Relaxed crystal structures

(H3O)H2PO3 (P1), relaxed in r2SCAN+rVV10:
{"group": "P1", "cell": {"a": 6.036, "b": 4.399, "c": 4.118, "alpha": 91.76, "beta": 117.99, "gamma": 99.99}, "sites": [["P", "1a", 0, 0, 0], ["O", "1a", 0.8077, 0.1568, 0.678], ["O", "1a", 0.8635, 0.6825, 1.0165], ["O", "1a", 0.2355, 0.9916, 0.9558], ["O", "1a", 0.4895, 0.5668, 0.1322], ["H", "1a", 0.0741, 0.1977, 0.3217], ["H", "1a", 0.8181, 0.3759, 0.7713], ["H", "1a", 0.3936, 0.3423, 0.0431], ["H", "1a", 0.3771, 0.7306, 0.0526], ["H", "1a", 0.6428, 0.6214, 0.079]]}

(H3O)H3PO4(H2PO4) (P1), no spin, relaxed in r2SCAN+rVV10:
{"group": "P1", "cell": {"a": 6.392, "b": 4.517, "c": 7.14, "alpha": 83.75, "beta": 74.55, "gamma": 103.98}, "sites": [["P", "1a", 0, 0, 0], ["P", "1a", 0.3228, 0.1215, 0.4279], ["O", "1a", 0.9639, 0.2418, 0.8474], ["O", "1a", 0.8499, 0.6843, -0.0008], ["O", "1a", 0.2507, 0.0225, 0.9513], ["O", "1a", 0.9126, 0.0789, 0.211], ["O", "1a", 0.4951, 0.6201, 0.9199], ["O", "1a", 0.2012, 0.3412, 0.3615], ["O", "1a", 0.5021, 1.0817, 0.2439], ["O", "1a", 0.1528, 0.8021, 0.5332], ["O", "1a", 0.454, 0.2514, 0.5695], ["H", "1a", 0.9329, 0.4324, 0.8965], ["H", "1a", 0.4049, 0.3991, 0.9594], ["H", "1a", 0.3991, 0.7606, 0.9596], ["H", "1a", 0.6486, 0.6592, 0.9633], ["H", "1a", 0.0289, 0.194, 0.2743], ["H", "1a", 0.6534, 0.0849, 0.2582], ["H", "1a", 0.172, 0.6161, 0.4709], ["H", "1a", 0.3782, 0.16, 0.7123]]}

(H3O)H3PO4(H2PO4) (P1), no spin, relaxed in r2SCAN+rVV10:
{"group": "P1", "cell": {"a": 6.8, "b": 5.971, "c": 6.447, "alpha": 112.13, "beta": 118.14, "gamma": 99.71}, "sites": [["P", "1a", 0, 0, 0], ["P", "1a", 0.7343, 0.2407, 0.4568], ["O", "1a", 0.1786, 0.2917, 0.2315], ["O", "1a", 0.0262, 0.8994, 0.7589], ["O", "1a", 0.7365, 0.9728, 0.8833], ["O", "1a", 0.0688, 0.8279, 0.1298], ["O", "1a", 0.5828, 0.3229, 0.555], ["O", "1a", 0.6973, 0.9411, 0.3658], ["O", "1a", 0.6974, 0.2831, 0.2273], ["O", "1a", 0.0045, 0.3968, 0.7314], ["O", "1a", 0.456, 0.4785, -0.0895], ["H", "1a", 0.5184, 0.4387, 0.7971], ["H", "1a", 0.5157, 0.394, 0.0182], ["H", "1a", 0.5936, 0.7884, 0.1689], ["H", "1a", 0.1581, 0.3957, 0.7477], ["H", "1a", 0.3557, 0.3145, 0.3681], ["H", "1a", 0.9023, 0.9016, 0.5961], ["H", "1a", 0.718, 0.1065, 0.0279], ["H", "1a", 0.0442, 0.6521, 0.9993]]}

H4P2O7 (P1), relaxed in r2SCAN+rVV10:
{"group": "P1", "cell": {"a": 4.958, "b": 5.385, "c": 6.36, "alpha": 71.37, "beta": 107.98, "gamma": 97.88}, "sites": [["P", "1a", 0.936, 0.073, 0.891], ["P", "1a", 0.7729, 0.3623, 0.4064], ["O", "1a", 0.0965, 0.9046, 0.8137], ["O", "1a", 0.6649, 0.9321, -0.0706], ["O", "1a", 0.1282, 0.1763, 0.0814], ["O", "1a", 0.8431, 0.3312, 0.6712], ["O", "1a", 0.6144, 0.1103, 0.3626], ["O", "1a", 0.0582, 0.3983, 0.3515], ["O", "1a", 0.5963, 0.6035, 0.2842], ["H", "1a", 0.4207, 0.1249, 0.2434], ["H", "1a", 0.0698, 0.3154, 0.2307], ["H", "1a", 0.6439, 0.7412, 0.1414], ["H", "1a", 0.3037, 0.9399, 0.8386]]}

H4P2O7 (P1), no spin, relaxed in r2SCAN+rVV10:
{"group": "P1", "cell": {"a": 4.905, "b": 6.145, "c": 6.509, "alpha": 59.14, "beta": 106.26, "gamma": 98.25}, "sites": [["P", "1a", 0, 0, 0], ["P", "1a", 0.8626, 0.1541, 0.4764], ["O", "1a", 0.2025, 0.8082, 1.0299], ["O", "1a", 0.774, 0.8554, 0.1363], ["O", "1a", 0.1618, 0.1992, 0.0596], ["O", "1a", 0.849, 0.1593, 0.7151], ["O", "1a", 0.6949, -0.0901, 0.5021], ["O", "1a", 0.1592, 0.1622, 0.4587], ["O", "1a", 0.6729, 0.3783, 0.2616], ["H", "1a", 0.7269, 0.8631, 0.3864], ["H", "1a", 0.1771, 0.1853, 0.2299], ["H", "1a", 0.7405, 0.553, 0.22], ["H", "1a", 0.4036, 0.857, 0.0324]]}

H5P3O10 (Cm), no spin, relaxed in r2SCAN+rVV10:
{"group": "Cm", "cell": {"a": 9.606, "b": 8.144, "c": 4.737, "beta": 108.37}, "sites": [["H", "2a", 0, 0, 0], ["H", "4b", 0.1082, 0.2386, 0.4968], ["H", "4b", 0.3746, 0.2543, 0.2446], ["P", "2a", 0.2017, 0, 0.5282], ["P", "2a", 0.4898, 0, 0.0146], ["P", "2a", 0.7971, 0, 0.1139], ["O", "2a", 0.1703, 0, 0.2023], ["O", "2a", 0.3743, 0, 0.6903], ["O", "2a", 0.6331, 0, 0.9031], ["O", "2a", 0.889, 0, 0.903], ["O", "4b", 0.1445, 0.1542, 0.6522], ["O", "4b", 0.319, 0.3472, 0.3109], ["O", "4b", 0.4878, 0.1567, 0.1754]]}

H5P3O10 (P1), relaxed in r2SCAN+rVV10:
{"group": "P1", "cell": {"a": 6.704, "b": 6.612, "c": 4.713, "alpha": 111.82, "beta": 111.72, "gamma": 75.26}, "sites": [["P", "1a", 0.202, 0.202, 0.528], ["P", "1a", 0.4901, 0.5012, -0.0032], ["P", "1a", 0.7861, 0.8003, 0.0919], ["O", "1a", 0.0962, 0.1476, 0.1751], ["O", "1a", 0.3552, 0.3838, 0.633], ["O", "1a", 0.6219, 0.6296, 0.9082], ["O", "1a", 0.8316, 0.8386, 0.8201], ["O", "1a", 0.0458, 0.306, 0.7327], ["O", "1a", 0.3469, 1.0061, 0.6402], ["O", "1a", 0.6854, 1.0078, 0.2999], ["O", "1a", 0.9925, 0.698, 0.3028], ["O", "1a", 0.6418, 0.3402, 0.1512], ["O", "1a", 0.3374, 0.6659, 0.1624], ["H", "1a", 0.9305, -0.048, -0.09], ["H", "1a", 0.0696, 0.246, 0.9133], ["H", "1a", 0.3692, 0.8701, 0.4577], ["H", "1a", 0.6564, 0.1517, 0.2359], ["H", "1a", 0.124, 0.6586, 0.2268]]}

H5P3O10 (P1), no spin, relaxed in r2SCAN+rVV10:
{"group": "P1", "cell": {"a": 6.756, "b": 6.389, "c": 4.732, "alpha": 110.62, "beta": 105.27, "gamma": 77.89}, "sites": [["P", "1a", 0.202, 0.202, 0.528], ["P", "1a", 0.4939, 0.4932, 0.9599], ["P", "1a", 0.7687, 0.8102, 0.1166], ["O", "1a", 0.1137, 0.159, 0.1923], ["O", "1a", 0.3615, 0.3809, 0.6271], ["O", "1a", 0.6262, 0.6295, 0.8676], ["O", "1a", 0.8945, 0.8431, 0.9069], ["O", "1a", 0.0368, 0.3131, 0.7276], ["O", "1a", 0.3186, -0.0067, 0.6189], ["O", "1a", 0.6474, 0.0182, 0.281], ["O", "1a", 0.9206, 0.6837, 0.3294], ["O", "1a", 0.6547, 0.3121, 0.0574], ["O", "1a", 0.3623, 0.6382, 0.176], ["H", "1a", 0.9871, 0.9701, 1.0203], ["H", "1a", 0.0634, 0.2775, 0.9251], ["H", "1a", 0.3477, 0.8512, 0.4413], ["H", "1a", 0.631, 0.2038, 0.1613], ["H", "1a", 0.9037, 0.7354, 0.5466]]}

H5P3O10 (P1), no spin, relaxed in r2SCAN+rVV10:
{"group": "P1", "cell": {"a": 7.386, "b": 6.727, "c": 4.943, "alpha": 117.12, "beta": 119.07, "gamma": 70.39}, "sites": [["P", "1a", 0.184, 0.273, 0.487], ["P", "1a", 0.4893, 0.5622, 0.9907], ["P", "1a", 0.744, 0.8959, 0.1914], ["O", "1a", 0.0423, 0.2683, 0.128], ["O", "1a", 0.3149, 0.4723, 0.6306], ["O", "1a", 0.5448, 0.7572, 0.9677], ["O", "1a", 0.8495, 0.8634, 0.9842], ["O", "1a", 0.0315, 0.364, 0.6617], ["O", "1a", 0.3283, 0.065, 0.5249], ["O", "1a", 0.6415, 0.1414, 0.3307], ["O", "1a", 0.8855, 0.8033, 0.4728], ["O", "1a", 0.667, 0.3797, 0.059], ["O", "1a", 0.3861, 0.6557, 0.2356], ["H", "1a", -0.1455, 0.8374, -0.3286], ["H", "1a", 0.0669, 0.32, 0.8488], ["H", "1a", 0.3477, 0.829, 0.345], ["H", "1a", 0.65, 0.2417, 0.2387], ["H", "1a", 0.8855, 0.3138, 0.0843]]}

TlH2PO4 (P21), relaxed in r2SCAN+rVV10:
{"group": "P2_1", "cell": {"a": 7.398, "b": 5.97, "c": 4.819, "beta": 108.7}, "sites": [["Tl", "2a", 0.2516, 0.25, 0.0371], ["P", "2a", 0.2567, 0.7729, 0.5214], ["O", "2a", 0.4264, 0.7414, 0.3951], ["O", "2a", 0.3417, 0.7971, 0.8482], ["O", "2a", 0.1419, 0.5459, 0.4351], ["O", "2a", 0.1299, 0.9669, 0.3704], ["H", "2a", 0.3898, 0.7554, 0.1757], ["H", "2a", 0.0308, 0.5225, 0.5158]]}

H5P3O10 (P1), relaxed in r2SCAN:
{"group": "P1", "cell": {"a": 6.722, "b": 6.608, "c": 4.809, "alpha": 111.09, "beta": 110.07, "gamma": 76.6}, "sites": [["P", "1a", 0.202, 0.202, 0.528], ["P", "1a", 0.484, 0.5031, 0.9908], ["P", "1a", 0.78, 0.8047, 0.0816], ["O", "1a", 0.0984, 0.1568, 0.1887], ["O", "1a", 0.3541, 0.3867, 0.6389], ["O", "1a", 0.6197, 0.6318, 0.9037], ["O", "1a", 0.8309, 0.8472, 0.8199], ["O", "1a", 0.0449, 0.2956, 0.7286], ["O", "1a", 0.3439, 0.0041, 0.625], ["O", "1a", 0.6767, 0.0079, 0.2828], ["O", "1a", 0.9812, 0.7058, 0.2863], ["O", "1a", 0.63, 0.3431, 0.1396], ["O", "1a", 0.3325, 0.6663, 0.1524], ["H", "1a", 0.9301, 0.9593, 0.91], ["H", "1a", 0.0745, 0.2451, 0.9146], ["H", "1a", 0.3636, 0.8714, 0.445], ["H", "1a", 0.6483, 0.1519, 0.2223], ["H", "1a", 0.1125, 0.6651, 0.2121]]}
